Relaxed crystal structures

Sr2HgP2 (I4/mmm), relaxed in r2SCAN+rVV10:
{"group": "I4/mmm", "cell": {"a": 4.395, "c": 15.849}, "sites": [["Sr", "4e", 0, 0, 0.3398], ["Hg", "2a", 0, 0, 0], ["P", "4e", 0, 0, 0.1497]]}

Ra2ZnAs2 (Ibam), relaxed in r2SCAN+rVV10:
{"group": "Ibam", "cell": {"a": 7.046, "b": 13.796, "c": 6.656}, "sites": [["Ra", "8j", 0.1944, 0.3603, 0], ["Zn", "4a", 0, 0, 0.25], ["As", "8j", 0.1956, 0.1046, 0]]}

Ra2ZnP2 (Ibam), relaxed in r2SCAN+rVV10:
{"group": "Ibam", "cell": {"a": 6.914, "b": 13.517, "c": 6.469}, "sites": [["Ra", "8j", 0.1913, 0.3594, 0], ["Zn", "4a", 0, 0, 0.25], ["P", "8j", 0.1925, 0.1023, 0]]}

Sr2ZnSb2 (Pmma), relaxed in r2SCAN+rVV10:
{"group": "Pmma", "cell": {"a": 8.562, "b": 4.571, "c": 8.066}, "sites": [["Sr", "2a", 0, 0, 0], ["Sr", "2d", 0, 0.5, 0.5], ["Zn", "2e", 0.25, 0, 0.3456], ["Sb", "2e", 0.25, 0, 0.6668], ["Sb", "2f", 0.25, 0.5, 0.1633]]}

Sr2ZnSb2 (Ibam), relaxed in r2SCAN+rVV10:
{"group": "Ibam", "cell": {"a": 6.891, "b": 13.545, "c": 6.743}, "sites": [["Sr", "8j", 0.2036, 0.3633, 0], ["Zn", "4a", 0, 0, 0.25], ["Sb", "8j", 0.2152, 0.1156, 0]]}
